Relaxed structures from a DFT study of a free-standing 0.72 nm thick (100) film of NiAl (Pm-3m); 5 atomic layers, both faces Al-terminated, with 6.1 H atoms/nm² adsorbed in an ordered layer on the top face

They can include metastable forms, forms that only their symmetry keeps from distorting, and reference structures, such as a clean host or a free molecule. Many lattices were held, and may come from another functional.

A film (6 Al, 1 H and 4 Ni atoms), relaxed in PBEsol:
11
Lattice="2.8616 2.8616 0 -2.8616 2.8616 0 0 0 20.7" pbc="T T F"
Al -1.423 1.438 7.48
Al -1.421 4.298 7.479
Ni 0.007 0.007 8.827
Ni 0.008 2.866 8.828
Al -1.425 1.434 10.316
Al -1.426 4.295 10.316
Ni -2.858 2.863 11.77
Ni 0.005 2.862 11.806
Al -1.425 1.432 13.186
Al -1.427 4.291 13.184
H 2.854 2.858 13.443

A film (6 Al, 1 H and 4 Ni atoms), relaxed in PBEsol:
11
Lattice="2.8616 2.8616 0 -2.8616 2.8616 0 0 0 20.7" pbc="T T F"
Al 1.394 4.252 7.435
Al -1.468 4.252 7.468
Ni -0.037 2.821 8.811
Ni -0.037 5.683 8.811
Al -1.468 4.252 10.315
Al 1.394 4.252 10.26
Ni -0.037 2.821 11.775
Ni -0.037 5.683 11.775
Al 1.394 4.252 13.016
Al -1.468 4.252 13.249
H -1.468 4.252 14.862

A film (6 Al, 1 H and 4 Ni atoms), relaxed in r2SCAN:
11
Lattice="2.8616 2.8616 0 -2.8616 2.8616 0 0 0 20.7" pbc="T T F"
Al 1.394 4.252 7.449
Al -1.468 4.252 7.488
Ni -0.037 2.821 8.794
Ni -0.037 5.683 8.794
Al -1.468 4.252 10.316
Al 1.394 4.252 10.257
Ni -0.037 2.821 11.781
Ni -0.037 5.683 11.781
Al 1.394 4.252 13.001
Al -1.468 4.252 13.257
H -1.468 4.252 14.857

A film (6 Al, 1 H and 4 Ni atoms), relaxed in PBEsol:
11
Lattice="2.8616 2.8616 0 -2.8616 2.8616 0 0 0 20.7" pbc="T T F"
Al -1.425 1.435 7.444
Al -1.362 4.297 7.444
Ni 0.037 0.037 8.804
Ni 0.037 2.834 8.804
Al -1.391 1.435 10.287
Al -1.397 4.297 10.287
Ni 0.037 2.912 11.746
Ni 0.037 5.682 11.746
Al -1.318 1.435 13.172
Al 1.392 1.435 13.172
H 0.037 1.435 14.449

A film (6 Al, 1 H and 4 Ni atoms), relaxed in r2SCAN:
11
Lattice="2.8616 2.8616 0 -2.8616 2.8616 0 0 0 20.7" pbc="T T F"
Al -1.43 1.435 7.454
Al -1.357 4.297 7.454
Ni 0.037 0.038 8.794
Ni 0.037 2.833 8.794
Al -1.391 1.435 10.287
Al -1.396 4.297 10.287
Ni 0.037 2.91 11.756
Ni 0.037 5.684 11.756
Al -1.312 1.435 13.167
Al 1.387 1.435 13.167
H 0.037 1.435 14.44
